Relaxed point defects in Mg2CuAlS4 (Pmn21)

Each is one defect in a periodic cell, named by the atoms that it adds and removes. Nearby atoms may have rearranged, and its site needn't be the most stable one. Unless it was free, the lattice is the bulk crystal's, which may come from another functional.

Cu in place of one S atom (Al8Cu9Mg16S31, charge -1), loosely relaxed in r2SCAN:
64
Lattice="7.7384 6.6992 -6.3291 7.7384 -6.6992 -6.3291 -7.7384 6.6992 -6.3291" pbc="T T T"
S 7.766 5.935 -16.583
Mg 5.885 4.591 -15.835
Mg 9.648 4.62 -15.849
Cu 3.86 7.722 -15.743
S 7.758 1.058 -13.594
S 11.639 0.975 -13.453
S 5.699 4.524 -13.37
S 9.657 4.534 -13.382
S 3.787 7.645 -13.429
S 1.959 11.242 -13.351
S 1.951 4.459 -13.328
Mg 5.781 2.177 -12.745
Mg 9.693 2.192 -12.655
Al 3.804 5.536 -12.615
Mg 1.878 8.899 -12.629
Cu -0.005 12.408 -12.567
Cu 7.671 5.534 -12.549
Mg 2.229 2.112 -12.429
Cu 4.105 1.236 -10.648
S 3.937 -1.096 -10.472
S 11.612 -1.089 -10.381
S 3.769 5.603 -10.355
S 7.793 -0.992 -10.326
S 6.088 2.234 -10.302
S -0.016 5.74 -10.342
S -1.839 8.922 -10.267
S -2.021 2.202 -10.165
S 9.71 2.16 -10.192
S 7.705 5.724 -10.236
S 1.897 8.919 -10.179
Cu 2.086 1.877 -9.867
Mg 9.699 -2.252 -9.452
Mg 5.854 -2.173 -9.464
Al 7.845 1.102 -9.504
Mg 1.802 4.318 -9.5
Mg -1.966 4.543 -9.52
Mg 5.745 4.517 -9.472
Mg 9.649 4.509 -9.478
Al 0.015 7.837 -9.52
Cu 3.832 7.745 -9.449
Al -0.087 1.408 -9.25
S -3.784 7.573 -7.369
S 3.753 0.979 -7.301
S 7.705 1.058 -7.25
S 7.865 -5.543 -7.164
S -1.956 4.48 -7.055
S 5.719 -2.144 -7.03
S -0.213 0.984 -7.017
S 1.981 4.548 -7.036
S 5.773 4.554 -7.009
Al 3.803 -1.084 -6.394
Mg 1.809 2.167 -6.43
Mg 5.693 2.163 -6.408
Al -3.837 5.547 -6.398
Mg 5.852 -4.505 -6.287
Cu 7.731 -1.089 -6.332
Cu 0.001 5.614 -6.328
Al 3.865 5.571 -6.313
Mg -2.073 2.189 -6.176
S 3.822 -1.06 -4.137
S 1.881 2.153 -3.936
S -1.899 2.156 -3.739
Cu 3.913 1.11 -3.341
Al 0.038 1.134 -3.095

Cu in place of one S atom (Al8Cu9Mg16S31, charge -3), loosely relaxed in r2SCAN:
64
Lattice="7.7384 6.6992 -6.3291 7.7384 -6.6992 -6.3291 -7.7384 6.6992 -6.3291" pbc="T T T"
S 7.804 5.79 -16.627
Mg 5.851 4.506 -15.937
Mg 9.794 4.72 -15.715
Cu 3.82 7.751 -15.73
S 11.629 0.885 -13.459
S 3.811 1.041 -13.531
S 5.717 4.61 -13.44
S 3.772 7.688 -13.399
S 9.486 4.687 -13.283
S 2.037 11.209 -13.265
S 1.908 4.639 -13.167
Mg 5.851 2.211 -12.933
Mg 9.735 2.273 -12.874
Cu 0.017 12.344 -12.655
Al 3.873 5.587 -12.556
Mg 1.948 2.269 -12.525
Cu 7.563 5.714 -12.519
Mg 1.722 8.626 -12.371
Cu 0.238 6.006 -11.173
S 3.939 -0.928 -10.492
S 5.831 2.187 -10.479
S 9.727 2.158 -10.421
S 11.564 -1.085 -10.319
S 3.954 5.546 -10.302
S 7.773 -0.935 -10.246
S 7.736 5.685 -10.204
S -1.919 2.118 -10.095
S 1.928 2.212 -10.081
S -1.786 8.834 -10.074
S 2.18 9.108 -9.982
Mg -1.542 4.649 -9.846
Mg 5.799 -2.208 -9.713
Al 7.76 1.272 -9.707
Al 0.317 7.751 -9.683
Mg 1.699 4.722 -9.504
Cu -3.807 7.739 -9.537
Cu 4.001 7.708 -9.462
Al 0.025 1.167 -9.436
Cu 3.961 1.151 -9.441
Mg 9.661 4.379 -9.369
Mg 9.66 -2.172 -9.311
Mg 5.876 4.337 -9.244
S 7.674 2.048 -7.678
S 5.005 -2.654 -7.474
S 0.09 7.724 -7.322
S 7.774 -5.561 -7.211
S 0.025 1.136 -7.171
S -1.945 4.615 -7.157
S 3.999 0.932 -7.111
S 1.956 4.519 -7.002
S 5.732 4.546 -6.84
Mg -1.986 2.271 -6.439
Al -3.843 5.629 -6.413
Al 3.752 -1.152 -6.296
Mg 2.064 2.2 -6.311
Al 3.849 5.527 -6.269
Cu 0.004 5.64 -6.27
Mg 5.778 -4.617 -6.213
Cu 6.462 -1.646 -6.201
Mg 6.293 1.02 -5.963
S 3.852 -1.148 -4.033
S -1.805 2.126 -3.976
S 1.925 2.189 -3.836
Al 0.045 1.113 -3.151

Cu in place of one S atom (Al8Cu9Mg16S31, charge +2, atomic moments summing to 0.4 μB), relaxed in r2SCAN:
64
Lattice="7.7384 6.6992 -6.3291 7.7384 -6.6992 -6.3291 -7.7384 6.6992 -6.3291" pbc="T T T"
S 7.819 5.764 -16.694
Mg 5.864 4.521 -15.897
Mg 9.686 4.457 -15.916
Cu 3.987 7.827 -15.824
Al 6.616 7.291 -15.504
S 7.75 1.103 -13.662
S 11.605 0.962 -13.558
Mg 2.028 2.23 -13.646
S 3.998 0.955 -13.516
S 9.961 4.417 -13.468
S 3.864 7.716 -13.508
S 5.733 4.516 -13.424
S 1.964 4.607 -13.401
S 2.004 11.261 -13.411
Al 3.872 5.6 -12.744
Cu 0.049 5.7 -12.664
Mg 1.921 8.925 -12.712
Cu 0.033 12.266 -12.652
Mg 9.683 2.114 -12.635
Mg 5.852 2.209 -12.639
Cu 7.224 5.976 -12.571
S 3.96 5.627 -10.495
S 3.86 -1.042 -10.439
S 11.643 -1.02 -10.425
S 7.719 -0.894 -10.394
S -1.92 2.322 -10.352
S -0.022 5.784 -10.37
S 7.761 5.766 -10.38
S 1.865 8.826 -10.265
S -1.969 8.907 -10.287
S 5.908 2.232 -10.205
S 9.684 2.178 -10.208
Al -0.095 7.894 -9.594
Mg 5.828 -2.13 -9.524
Mg 9.652 -1.995 -9.517
Al 7.788 1.174 -9.521
Mg 9.706 4.529 -9.538
Mg 5.857 4.56 -9.474
Cu 3.827 7.737 -9.537
Cu -3.852 7.776 -9.497
Mg -1.898 4.553 -9.442
Cu 4.409 0.821 -9.331
Mg 2.003 5.477 -9.2
Cu 1.663 -0.155 -7.275
S 7.726 1.103 -7.278
S 0.009 1.305 -7.259
S 7.736 -5.693 -7.248
S 3.792 0.938 -7.169
S 5.913 -2.127 -7.083
S -1.946 4.536 -7.008
S 2.008 4.596 -6.991
S 5.781 4.551 -7.05
Mg 5.818 -4.483 -6.435
Mg 5.789 2.218 -6.399
Al -3.848 5.574 -6.366
Cu -0.008 5.697 -6.369
Al 4.041 -1.199 -6.321
Al 3.925 5.608 -6.321
Mg -2.019 2.234 -6.222
Mg 1.989 2.349 -6.172
S 3.91 -1.034 -4.095
S -1.936 2.199 -3.815
S 1.866 2.245 -3.714
Al -0.075 1.117 -3.155

Cu in place of one S atom (Al8Cu9Mg16S31, charge -2, atomic moments summing to 0.4 μB), relaxed in r2SCAN:
64
Lattice="7.7384 6.6992 -6.3291 7.7384 -6.6992 -6.3291 -7.7384 6.6992 -6.3291" pbc="T T T"
S 7.656 5.759 -16.632
Mg 5.818 4.479 -15.794
Mg 9.629 4.65 -15.849
Cu 3.916 7.742 -15.739
S 7.682 1.125 -13.576
S 11.652 1.015 -13.433
S 9.672 4.532 -13.381
S 3.791 7.647 -13.437
S 1.95 11.214 -13.362
S 1.964 4.413 -13.326
S 5.68 4.487 -13.339
Mg 5.644 2.145 -12.67
Mg 9.667 2.191 -12.653
Al 3.795 5.534 -12.62
Cu 7.666 5.526 -12.554
Cu 0.037 5.586 -12.637
Mg 1.904 8.896 -12.586
Cu -0.032 12.403 -12.617
Mg 2.18 2.045 -12.275
S 3.915 -1.056 -10.483
Cu 4.139 1.327 -10.509
S 3.823 5.737 -10.374
S 11.604 -1.094 -10.325
S 7.791 -0.995 -10.27
S 6.177 2.234 -10.264
S 0.041 5.735 -10.306
S -1.897 8.849 -10.278
S 9.751 2.144 -10.189
S -1.955 2.171 -10.192
S 7.69 5.7 -10.243
S 1.872 8.938 -10.142
Cu 2.135 2.057 -9.728
Mg 9.689 -2.334 -9.474
Mg 5.822 -2.155 -9.474
Al 7.902 1.092 -9.457
Mg -1.9 4.5 -9.518
Mg 5.689 4.49 -9.488
Mg 9.646 4.495 -9.491
Al -0.017 7.835 -9.506
Al 0.016 1.264 -9.41
Mg 1.959 4.455 -9.362
Cu 3.857 7.845 -9.43
S -3.875 7.563 -7.399
S 3.805 0.94 -7.324
S 7.867 -5.563 -7.226
S 7.737 1.053 -7.207
S -0.218 0.926 -7.123
S 5.75 -2.146 -7.035
S -1.964 4.492 -7.048
S 5.723 4.55 -7.025
S 1.935 4.721 -6.91
Mg 1.791 2.25 -6.797
Al 3.826 -1.1 -6.384
Mg 5.697 2.16 -6.419
Al -3.864 5.552 -6.412
Mg 5.893 -4.501 -6.304
Al 3.869 5.62 -6.255
Cu -0.085 5.712 -6.262
Mg -2.027 2.164 -6.233
S 3.857 -1.122 -4.129
S 1.854 2.13 -4.113
S -1.878 2.189 -3.79
Cu 3.807 1.069 -3.368
Al 0.056 1.132 -3.164

Cu in place of one S atom (Al8Cu9Mg16S31, charge -4, atomic moments summing to 0.3 μB), loosely relaxed in r2SCAN:
64
Lattice="7.7384 6.6992 -6.3291 7.7384 -6.6992 -6.3291 -7.7384 6.6992 -6.3291" pbc="T T T"
S 7.804 5.823 -16.64
Mg 5.847 4.585 -15.9
Mg 9.784 4.685 -15.76
Cu 3.798 7.783 -15.735
S 11.678 0.922 -13.472
S 3.855 1.05 -13.52
S 7.812 1.068 -13.53
S 2.157 4.463 -13.418
S 5.844 4.636 -13.417
S 3.749 7.651 -13.402
S 9.569 4.735 -13.307
S 2.039 11.267 -13.261
Mg 5.846 2.256 -12.86
Mg 9.77 2.318 -12.908
Cu 0.027 12.349 -12.677
Mg 1.96 2.231 -12.557
Al 3.941 5.539 -12.624
Cu 7.67 5.753 -12.513
Mg 1.583 7.919 -12.156
Cu 0.1 6.039 -11.035
S 3.937 -0.921 -10.479
S 11.589 -1.032 -10.386
S 5.845 2.193 -10.408
S 9.716 2.178 -10.43
S 3.95 5.55 -10.358
S 7.794 -0.937 -10.235
S 7.73 5.685 -10.212
S -1.936 2.154 -10.079
S 1.931 2.22 -10.106
S -1.871 8.942 -10.037
S 2.062 9.047 -9.934
Mg -1.613 4.73 -9.764
Mg 5.812 -2.206 -9.746
Al 7.785 1.268 -9.649
Mg 1.661 4.751 -9.615
Mg 9.726 -2.227 -9.475
Al 0.015 1.201 -9.455
Cu -3.82 7.74 -9.53
Al 0.131 7.729 -9.539
Cu 3.947 7.711 -9.488
Cu 3.948 1.159 -9.433
Mg 5.844 4.385 -9.286
Mg 9.629 4.366 -9.317
S 7.78 1.979 -7.595
S 5.049 -2.628 -7.505
S 7.769 -5.556 -7.24
S 0.008 1.168 -7.192
S 4.005 0.976 -7.11
S -1.947 4.612 -7.104
S 1.97 4.561 -7.06
S 5.748 4.539 -6.893
Mg 2.052 2.23 -6.379
Mg -2.034 2.261 -6.448
Al -3.856 5.643 -6.408
Al 3.85 -1.12 -6.274
Al 3.88 5.55 -6.326
Mg 5.825 -4.538 -6.203
Cu 0.012 5.635 -6.249
Cu 6.464 -1.65 -6.14
Mg 6.245 1.053 -5.9
S 3.784 -1.142 -4.004
S -1.832 2.119 -3.993
S 1.906 2.145 -3.917
Al 0.027 1.113 -3.177

Cu in place of one Mg atom (Al8Cu9Mg15S32, charge -1), relaxed in r2SCAN:
64
Lattice="7.7384 6.6992 -6.3291 7.7384 -6.6992 -6.3291 -7.7384 6.6992 -6.3291" pbc="T T T"
S 7.726 5.726 -16.671
Mg 5.805 4.518 -15.812
Mg 9.659 4.528 -15.833
Cu 3.876 7.765 -15.815
S 7.717 1.082 -13.559
S 3.769 1.006 -13.47
S 11.628 0.978 -13.479
S 3.864 7.65 -13.49
S 5.759 4.53 -13.359
S 9.715 4.54 -13.371
S 1.967 11.22 -13.36
S 1.98 4.444 -13.324
Mg 5.709 2.169 -12.669
Mg 9.682 2.188 -12.661
Al 3.832 5.532 -12.67
Cu 0.055 5.604 -12.663
Cu 7.732 5.636 -12.652
Mg 1.948 8.877 -12.651
Cu 1.949 2.207 -12.603
S 3.875 -1.071 -10.409
S 11.588 -1.083 -10.41
S 3.87 5.639 -10.406
S 7.758 -0.974 -10.325
S 1.897 2.146 -10.273
S 0 5.736 -10.329
S 7.74 5.738 -10.328
S -1.89 2.163 -10.209
S 5.847 2.16 -10.202
S 9.633 2.169 -10.203
S -1.897 8.863 -10.199
S 1.887 8.865 -10.19
Mg 1.931 4.459 -9.551
Mg 5.818 -2.187 -9.496
Al 0.033 1.14 -9.536
Cu 3.836 1.086 -9.499
Al 7.739 1.126 -9.504
Mg -1.924 4.509 -9.492
Mg 5.811 4.514 -9.5
Mg 9.662 4.521 -9.482
Al -0.008 7.825 -9.488
Cu 3.878 7.779 -9.477
Mg 9.667 -2.222 -9.423
Cu -3.894 7.771 -9.444
S -0.002 1.074 -7.264
S 7.845 -5.577 -7.226
S 3.872 0.964 -7.169
S 7.74 1.063 -7.244
S 1.973 4.545 -7.075
S 5.768 -2.163 -7.04
S -2 4.545 -7.037
S 5.76 4.54 -7.04
Mg 1.938 2.197 -6.354
Cu 7.736 5.679 -6.354
Mg 5.879 -4.527 -6.344
Al 3.877 -1.132 -6.336
Mg -1.946 2.184 -6.327
Mg 5.795 2.188 -6.326
Al -3.899 5.625 -6.348
Cu -0.005 5.622 -6.325
Al 3.861 5.571 -6.342
S 3.87 -1.068 -4.078
S -1.875 2.162 -3.867
S 1.898 2.165 -3.911
Al 0.03 1.134 -3.128

Cu in place of one Al atom (Al7Cu9Mg16S32, charge -2), relaxed in r2SCAN:
64
Lattice="7.7384 6.6992 -6.3291 7.7384 -6.6992 -6.3291 -7.7384 6.6992 -6.3291" pbc="T T T"
S 7.738 5.721 -16.702
Mg 5.882 4.584 -15.835
Mg 9.594 4.582 -15.837
S 7.739 1.078 -13.564
S 3.853 0.958 -13.499
S 11.622 0.957 -13.499
S 3.852 7.66 -13.491
S 1.97 4.525 -13.376
S 5.75 4.526 -13.358
S 9.73 4.524 -13.359
S 2.001 11.217 -13.388
Mg 5.772 2.185 -12.664
Mg 9.705 2.185 -12.663
Al 3.86 5.567 -12.667
Mg 1.928 2.169 -12.569
Cu 0 5.624 -12.641
Cu 7.748 5.661 -12.627
Mg 1.953 8.889 -12.635
Cu 0 12.291 -12.635
S 3.875 -1.075 -10.407
S 11.601 -1.075 -10.407
S 3.866 5.657 -10.411
S 7.738 -0.973 -10.317
S 0.001 5.743 -10.316
S 7.738 5.709 -10.298
S -1.975 2.198 -10.206
S 1.972 2.197 -10.206
S 5.863 2.157 -10.211
S 9.613 2.156 -10.21
S -1.893 8.881 -10.184
S 1.892 8.879 -10.184
Mg 5.802 -2.201 -9.494
Mg 9.675 -2.201 -9.494
Cu 3.859 1.104 -9.502
Al 7.737 1.129 -9.497
Cu 11.616 1.105 -9.503
Cu -0.002 1.181 -9.5
Mg -1.933 4.455 -9.516
Mg 1.934 4.454 -9.517
Mg 5.79 4.504 -9.505
Mg 9.685 4.504 -9.505
Cu -3.872 7.79 -9.487
Al -0.001 7.836 -9.497
Cu 3.871 7.79 -9.487
S 7.739 -5.635 -7.256
S 0 1.048 -7.195
S 3.886 0.961 -7.162
S 7.738 1.08 -7.234
S 5.738 4.518 -7.06
S 5.769 -2.174 -7.047
S -1.974 4.537 -7.038
S 1.972 4.538 -7.038
Mg -1.891 2.149 -6.369
Mg 1.892 2.15 -6.369
Al 3.879 -1.131 -6.337
Mg 5.785 2.19 -6.306
Al -3.86 5.564 -6.332
Cu -0.001 5.622 -6.319
Al 3.86 5.562 -6.333
Mg 5.81 -4.531 -6.241
S 3.871 -1.042 -4.081
S -1.893 2.165 -3.884
S 1.893 2.164 -3.882
Al -0.001 1.126 -3.177

Cu in place of one Al atom (Al7Cu9Mg16S32, charge -1, atomic moments summing to 0.9 μB), relaxed in r2SCAN:
64
Lattice="7.7384 6.6992 -6.3291 7.7384 -6.6992 -6.3291 -7.7384 6.6992 -6.3291" pbc="T T T"
S 7.748 5.745 -16.742
Mg 5.863 4.583 -15.852
Mg 9.622 4.576 -15.85
S 7.739 1.071 -13.57
S 3.862 0.962 -13.498
S 11.612 0.96 -13.501
S 3.851 7.66 -13.488
S 1.971 4.509 -13.357
S 5.757 4.537 -13.374
S 9.722 4.537 -13.373
S 1.999 11.22 -13.39
Mg 5.785 2.185 -12.67
Mg 9.693 2.186 -12.668
Al 3.857 5.566 -12.667
Cu 7.742 5.689 -12.664
Mg 1.936 2.152 -12.574
Cu 0 5.62 -12.64
Mg 1.945 8.886 -12.64
S 3.884 -1.069 -10.411
S 11.594 -1.071 -10.411
S 3.851 5.64 -10.41
S 7.738 -0.975 -10.317
S -0.001 5.725 -10.315
S 7.738 5.733 -10.331
S 1.967 2.135 -10.169
S -1.98 2.155 -10.18
S 5.871 2.169 -10.213
S 9.605 2.17 -10.214
S -1.889 8.886 -10.186
S 1.888 8.88 -10.187
Mg 5.807 -2.197 -9.482
Mg 9.67 -2.196 -9.48
Cu 3.886 1.104 -9.503
Al 7.738 1.123 -9.497
Cu 11.59 1.101 -9.501
Cu -0.01 1.15 -9.485
Mg 1.924 4.445 -9.498
Mg -1.932 4.452 -9.5
Mg 5.795 4.516 -9.508
Mg 9.681 4.516 -9.508
Cu -3.864 7.784 -9.49
Al -0.001 7.824 -9.5
Cu 3.864 7.78 -9.492
S 7.737 -5.633 -7.255
S 3.89 0.96 -7.161
S 0.005 1.109 -7.189
S 7.739 1.069 -7.238
S 5.74 4.519 -7.062
S 5.769 -2.189 -7.031
S -1.972 4.538 -7.034
S 1.971 4.537 -7.034
Al 3.884 -1.133 -6.338
Mg -1.927 2.174 -6.339
Mg 1.934 2.174 -6.333
Mg 5.794 2.186 -6.31
Al -3.858 5.567 -6.337
Cu 0 5.623 -6.316
Al 3.859 5.566 -6.338
Cu 7.738 5.609 -6.334
Mg 5.797 -4.545 -6.248
S 3.881 -1.053 -4.082
S -1.899 2.165 -3.869
S 1.899 2.167 -3.866
Al 0 1.138 -3.177

Mg in place of one S atom (Al8Cu8Mg17S31, charge +2), relaxed in r2SCAN:
64
Lattice="7.7384 6.6992 -6.3291 7.7384 -6.6992 -6.3291 -7.7384 6.6992 -6.3291" pbc="T T T"
S 7.799 5.764 -16.675
Mg 9.66 4.464 -15.82
Mg 5.839 4.624 -15.781
Cu 3.881 7.753 -15.807
S 3.825 0.921 -13.459
S 3.836 7.549 -13.467
S 9.703 4.496 -13.372
S 1.985 11.164 -13.357
S 1.934 4.399 -13.269
S 5.749 4.487 -13.321
Mg 5.781 2.121 -12.694
Cu 7.733 5.625 -12.687
Mg 1.92 8.809 -12.682
Mg 1.857 2.037 -12.552
Mg 9.639 2.196 -12.594
Al 3.819 5.462 -12.625
Cu -0.003 5.557 -12.592
Cu 0.041 12.27 -12.638
S 3.865 -1.107 -10.406
S 11.571 -1.099 -10.393
S 7.757 -1.011 -10.359
S 7.765 5.713 -10.365
S 3.729 5.383 -10.31
S 0.052 5.741 -10.27
S -1.905 2.128 -10.233
S 9.641 2.138 -10.166
S 5.878 2.158 -10.232
S 1.844 8.762 -10.19
S -2.039 8.955 -10.224
Al 0.119 1.223 -9.614
Al -0.216 7.889 -9.628
Mg 5.826 -2.23 -9.506
Al 7.758 1.071 -9.489
Mg 2.34 3.297 -9.535
Mg -1.904 4.478 -9.519
Mg 5.88 4.513 -9.482
Mg 9.694 4.506 -9.483
Cu 4.013 7.678 -9.547
Mg 9.649 -2.224 -9.402
Cu 4.159 0.928 -9.421
Mg 1.91 6.346 -8.702
S 0.007 1.042 -7.332
S 0.032 7.689 -7.332
S 7.661 -5.696 -7.234
S 3.808 0.955 -7.19
S 7.701 0.984 -7.236
S 2.026 4.403 -7.163
S 3.762 7.54 -7.206
S -1.983 4.472 -7.058
S 5.752 -2.194 -7.046
S 5.801 4.492 -7.038
Mg -1.957 2.108 -6.399
Mg 5.767 2.15 -6.359
Mg 5.735 -4.54 -6.35
Al 3.855 -1.168 -6.345
Al 3.914 5.443 -6.288
Al -3.866 5.508 -6.345
Cu -0.045 5.559 -6.338
Mg 1.865 2.067 -6.229
S 3.893 -1.064 -4.092
S -1.891 2.115 -3.921
S 1.865 2.152 -3.824
Al -0.008 1.084 -3.157
Cu 3.813 1.042 -3.118

Mg in place of one S atom (Al8Cu8Mg17S31, charge +4), loosely relaxed in r2SCAN:
64
Lattice="7.7384 6.6992 -6.3291 7.7384 -6.6992 -6.3291 -7.7384 6.6992 -6.3291" pbc="T T T"
S 7.744 5.867 -16.533
Mg 9.63 4.135 -16.024
Mg 5.828 4.325 -15.916
Cu 3.968 7.839 -15.89
Al 6.44 7.416 -15.436
S 11.585 0.98 -13.557
Mg 2.008 2.302 -13.608
S 4.093 7.677 -13.577
S 3.964 0.987 -13.496
S 5.844 4.554 -13.479
S 9.708 4.617 -13.526
S 1.995 4.681 -13.427
S 1.958 11.238 -13.293
Mg 2.017 8.825 -12.845
Mg 5.877 2.218 -12.701
Mg 9.676 2.209 -12.693
Al 3.953 5.553 -12.74
Cu 7.732 5.685 -12.66
Cu 0.02 12.304 -12.54
S 3.97 5.567 -10.5
S 11.73 -1.014 -10.39
S 7.696 -0.901 -10.417
S -1.95 2.375 -10.354
S -0.032 5.656 -10.373
S 7.771 5.782 -10.374
S 1.889 8.599 -10.39
S -1.981 8.782 -10.367
S 3.689 -0.991 -10.344
S 9.704 2.199 -10.233
S 5.949 2.25 -10.248
Al -0.117 7.771 -9.662
Al 7.808 1.159 -9.556
Mg 5.796 -2.095 -9.493
Mg 9.654 -1.973 -9.542
Mg 5.883 4.575 -9.461
Cu 3.912 7.669 -9.531
Mg 9.647 4.544 -9.447
Mg -1.975 4.616 -9.393
Cu 4.459 0.88 -9.343
Mg 2.011 5.529 -9.17
Mg 1.828 0.063 -8.603
S 0.04 7.817 -7.399
S 7.753 1.07 -7.317
S -0.002 1.162 -7.288
S 7.745 -5.676 -7.208
S 3.732 0.999 -7.19
S 5.772 -2.086 -7.063
S 2.017 4.602 -6.959
S 5.813 4.584 -7.02
S -1.995 4.6 -6.948
Mg 5.802 -4.461 -6.472
Mg 5.825 2.227 -6.476
Cu 0.007 5.74 -6.391
Al 3.89 -1.152 -6.309
Cu 7.733 -1.028 -6.341
Al -3.91 5.625 -6.326
Al 3.938 5.624 -6.315
Mg -1.925 2.316 -6.165
Mg 1.934 2.348 -6.148
S 3.818 -1.035 -4.086
S -1.932 2.223 -3.778
S 1.855 2.264 -3.714
Cu 3.828 1.068 -3.152
Al -0.064 1.122 -3.126

Mg in place of one S atom (Al8Cu8Mg17S31, charge -2), loosely relaxed in r2SCAN:
64
Lattice="7.7384 6.6992 -6.3291 7.7384 -6.6992 -6.3291 -7.7384 6.6992 -6.3291" pbc="T T T"
S 7.717 5.784 -16.669
Mg 5.868 4.383 -15.901
Mg 9.688 4.701 -15.804
Cu 3.887 7.714 -15.821
S 3.87 0.983 -13.532
S 3.881 7.673 -13.512
S 5.748 4.532 -13.42
S 9.545 4.564 -13.354
S 2.015 4.542 -13.298
S 2.007 11.248 -13.339
Mg 9.675 2.213 -12.65
Cu -0.004 12.314 -12.653
Mg 1.939 2.163 -12.628
Al 3.898 5.603 -12.645
Cu 7.627 5.669 -12.609
Mg 1.892 8.818 -12.632
S 7.66 0.938 -12.533
Mg 5.683 2.261 -12.54
Cu 0.578 6.273 -12.3
Mg -1.445 4.623 -10.713
S 11.611 -1.14 -10.379
S 3.921 -0.928 -10.38
S 3.791 5.597 -10.4
S -1.957 2.136 -10.265
Mg 1.395 4.796 -10.309
S 7.755 5.681 -10.288
S -1.673 8.755 -10.26
S 1.847 2.245 -10.202
S 9.754 2.205 -10.205
Al 0.498 7.486 -10.214
S 2.18 9.165 -10.224
S 5.688 2.287 -10.121
S 7.706 -1.138 -9.887
Al 7.704 1.173 -9.922
Cu 3.885 7.747 -9.564
Al -0.05 1.205 -9.543
Cu -3.68 7.769 -9.549
Mg 5.675 -2.302 -9.424
Mg 9.729 -2.293 -9.416
Cu 3.764 1.175 -9.425
Mg 9.765 4.502 -9.448
Mg 5.747 4.58 -9.404
Mg -0.131 6.006 -8.1
S 7.737 1.231 -7.56
S 7.733 -5.634 -7.254
S -0.035 1.077 -7.266
S 3.743 7.556 -7.224
S 3.829 0.938 -7.13
S 5.469 -2.37 -6.998
S 1.84 4.503 -6.997
S 5.693 4.524 -6.968
S -1.96 4.558 -6.968
Mg 5.853 2.107 -6.36
Mg -1.958 2.213 -6.352
Mg 5.675 -4.726 -6.349
Al 3.706 -1.158 -6.306
Mg 1.905 2.177 -6.335
Al 3.749 5.501 -6.306
Al -3.848 5.6 -6.299
Cu -0.034 5.084 -5.714
S 3.968 -1.095 -4.082
S -1.837 2.095 -3.895
S 1.971 2.083 -3.865
Al 0.053 1.091 -3.179

Mg in place of one S atom (Al8Cu8Mg17S31, charge -4), relaxed in r2SCAN:
64
Lattice="7.7384 6.6992 -6.3291 7.7384 -6.6992 -6.3291 -7.7384 6.6992 -6.3291" pbc="T T T"
S 7.686 5.807 -16.68
Mg 5.988 4.4 -15.937
Mg 9.543 4.697 -15.843
Cu 3.914 7.769 -15.792
S 3.843 0.943 -13.539
S 3.895 7.692 -13.479
S 5.768 4.512 -13.429
S 9.458 4.574 -13.359
S 2.025 4.574 -13.311
S 2.024 11.12 -13.332
Mg 9.694 2.186 -12.772
Al 3.936 5.602 -12.676
S 7.688 0.866 -12.649
Mg 1.914 2.164 -12.635
Mg 5.714 2.203 -12.627
Cu 7.596 5.758 -12.642
Cu 0.027 12.146 -12.567
Mg 1.859 8.668 -12.463
Cu 0.462 6.249 -12.33
Mg -1.464 4.711 -11.001
Mg 1.477 4.79 -10.481
S 3.841 -0.951 -10.36
S 3.864 5.62 -10.429
S 11.663 -1.133 -10.294
S 9.768 2.169 -10.301
S -2.024 2.279 -10.274
S 1.972 2.325 -10.27
S 7.763 5.666 -10.29
S 5.709 2.254 -10.207
Al 0.379 7.376 -10.225
S -1.694 8.721 -10.241
Al 7.723 1.16 -9.998
S 2.105 9.076 -10.017
S 7.68 -1.148 -9.866
Cu -3.703 7.742 -9.55
Mg 5.62 -2.308 -9.485
Cu 3.905 7.735 -9.516
Mg 9.737 -2.27 -9.431
Cu 3.792 1.187 -9.433
Mg 9.771 4.434 -9.448
Mg 5.76 4.528 -9.413
Al -0.055 2.764 -9.161
Mg -0.08 5.593 -8.207
S 7.775 1.253 -7.632
S -0.012 1.205 -7.297
S 7.753 -5.717 -7.236
S 3.821 7.493 -7.182
S 5.273 -2.489 -7.113
S 3.838 0.919 -7.135
S 5.707 4.427 -6.979
S -1.995 4.55 -6.866
S 1.93 4.482 -6.825
Mg 5.737 -4.773 -6.285
Al 3.624 -1.18 -6.344
Mg 5.907 2.004 -6.343
Mg 1.915 2.144 -6.268
Mg -1.923 2.191 -6.301
Al -3.91 5.575 -6.272
Al 3.84 5.467 -6.213
Cu -0.015 5.133 -5.709
S 3.918 -1.096 -4.123
S -1.833 2.076 -3.857
S 1.963 2.084 -3.807
Al 0.052 1.063 -3.145
